Relaxed structures: Fm-3m CaO(100) on I4/mmm Ca4Sb2O(001)

2 cells of CaO(100) on 1 of Ca4Sb2O(001), with [010] along [010]; the film is strained by −2.4% and −2.4% in the plane and +1.4% along its normal. The learned potential PET-MAD placed the film on the substrate, for up to three pairs of terminations. DFT then relaxed up to 6 Å on each side of the interface, with the rest of the substrate held and the rest of the film rigid, and the same atoms of each slab alone.

The interface (28 Ca, 19 O and 6 Sb atoms), relaxed in r2SCAN+rVV10:
53
Lattice="4.679 0 0 0 4.679 0 0 0 56" pbc="T T F"
Ca 0 0 7.452
Sb 2.336 2.341 7.688
O 0 4.677 9.921
Ca 0.001 2.338 9.978
Ca 2.338 4.676 9.977
Sb 2.339 2.339 12.245
Ca 0 0 12.667
Ca 2.339 2.339 15.421
Sb 0 0 15.843
Ca 2.339 0 18.108
Ca 0 2.339 18.108
O 2.339 2.339 18.108
Sb 0 0 20.372
Ca 2.339 2.339 20.794
Ca 0 0 23.548
Sb 2.339 2.339 23.97
Ca 2.339 0 26.228
Ca 0 2.34 26.228
O 0 0 26.25
Sb 2.339 2.34 28.529
Ca 4.678 0.001 28.864
O 4.676 0.003 31.221
Ca 2.337 0.004 31.54
Ca 4.676 2.342 31.541
O 2.336 2.343 31.851
O 2.336 0.003 34.017
Ca 4.676 0.003 34.041
Ca 2.336 2.343 34.047
O 4.676 2.343 34.016
Ca 2.336 0.003 36.449
O 4.676 0.003 36.449
O 2.336 2.343 36.449
Ca 4.676 2.343 36.449
O 2.336 0.003 38.88
Ca 4.676 0.003 38.88
Ca 2.336 2.343 38.88
O 4.676 2.343 38.88
Ca 2.336 0.003 41.311
O 4.676 0.003 41.311
O 2.336 2.343 41.311
Ca 4.676 2.343 41.311
O 2.336 0.003 43.742
Ca 4.676 0.003 43.742
Ca 2.336 2.343 43.742
O 4.676 2.343 43.742
O 4.676 0.003 46.145
O 2.336 2.343 46.145
Ca 2.337 0.003 46.159
Ca 4.676 2.342 46.159
O 2.336 0.001 48.522
O 4.676 2.34 48.522
Ca 4.677 0.001 48.562
Ca 2.337 2.34 48.562

The strained slab of Fm-3m CaO(100) alone (16 Ca and 16 O atoms), relaxed in r2SCAN+rVV10:
32
Lattice="4.679 0 0 0 4.679 0 0 0 30.24" pbc="T T F"
Ca 2.335 0.004 6.664
O 4.675 0.004 6.689
O 2.335 2.343 6.689
Ca 4.675 2.344 6.664
O 2.335 0.004 9.048
O 4.674 2.344 9.048
Ca 4.675 0.004 9.059
Ca 2.335 2.344 9.059
Ca 2.335 0.005 11.474
O 4.674 0.005 11.474
O 2.335 2.345 11.474
Ca 4.674 2.345 11.474
O 2.335 0.005 13.905
Ca 4.674 0.005 13.905
Ca 2.335 2.345 13.905
O 4.674 2.345 13.905
Ca 2.335 0.005 16.335
O 4.674 0.005 16.335
O 2.335 2.345 16.335
Ca 4.674 2.345 16.335
O 2.335 0.005 18.766
Ca 4.674 0.005 18.766
Ca 2.335 2.345 18.766
O 4.674 2.345 18.766
Ca 2.336 0.004 21.184
O 4.674 0.005 21.169
O 2.335 2.344 21.169
Ca 4.675 2.344 21.184
O 2.335 0.002 23.547
O 4.674 2.342 23.547
Ca 4.676 0.003 23.586
Ca 2.336 2.342 23.586
